Relaxed surfaces of BaC8Ta8 (P-42m)

Miller indices refer to the conventional cell with roughly a = 4.4 Å, c = 12.3 Å. A slab's termination, or an adsorbate's site, needn't be the most stable one. Unless it was free, the lattice is the bulk crystal's, which may come from another functional.

A (001) slab (2 Ba, 16 C and 16 Ta atoms), relaxed in r2SCAN with the first 16 atoms held:
34
Lattice="6.2574 0 0 0 6.2574 0 0 0 28.5504" pbc="T T F"
C 0 1.571 13.103
C 3.129 1.558 13.103
C 0 4.687 13.103
C 3.129 4.699 13.103
Ta 1.554 0 13.225
Ta 4.703 0 13.225
Ta 1.574 3.129 13.225
Ta 4.683 3.129 13.225
Ta 0 1.554 15.326
Ta 3.129 1.574 15.326
Ta 0 4.703 15.326
Ta 3.129 4.683 15.326
C 1.571 0 15.448
C 4.687 0 15.448
C 1.558 3.129 15.448
C 4.699 3.129 15.448
Ba 0 0 8.164
C 1.554 0 10.779
C 4.703 0 10.779
C 1.573 3.129 10.879
C 4.685 3.129 10.879
Ta 3.129 1.562 11.03
Ta 3.129 4.695 11.03
Ta 0 1.596 11.06
Ta 0 4.661 11.06
Ta 1.567 0 17.52
Ta 4.691 0 17.52
Ta 1.532 3.129 17.49
Ta 4.725 3.129 17.49
C 0 1.556 17.671
C 0 4.701 17.671
C 3.129 1.575 17.771
C 3.129 4.683 17.771
Ba 3.129 3.129 20.387

A (001) slab (1 Ba, 8 C and 8 Ta atoms), relaxed in r2SCAN with the first 6 atoms held:
17
Lattice="4.4246 0 0 0 4.4246 0 0 0 25.6298" pbc="T T F"
Ta 3.303 1.122 11.046
Ta 1.122 3.303 11.046
C 3.314 1.111 13.103
C 1.111 3.314 13.103
Ta 1.099 1.099 13.225
Ta 3.326 3.326 13.225
Ba 0 0 8.052
C 1.095 1.095 10.818
C 3.33 3.33 10.818
Ta 3.317 1.108 15.31
Ta 1.108 3.317 15.31
C 1.106 1.106 15.437
C 3.318 3.318 15.437
Ta 1.105 1.105 17.482
Ta 3.32 3.32 17.482
C 3.318 1.106 17.676
C 1.106 3.318 17.676
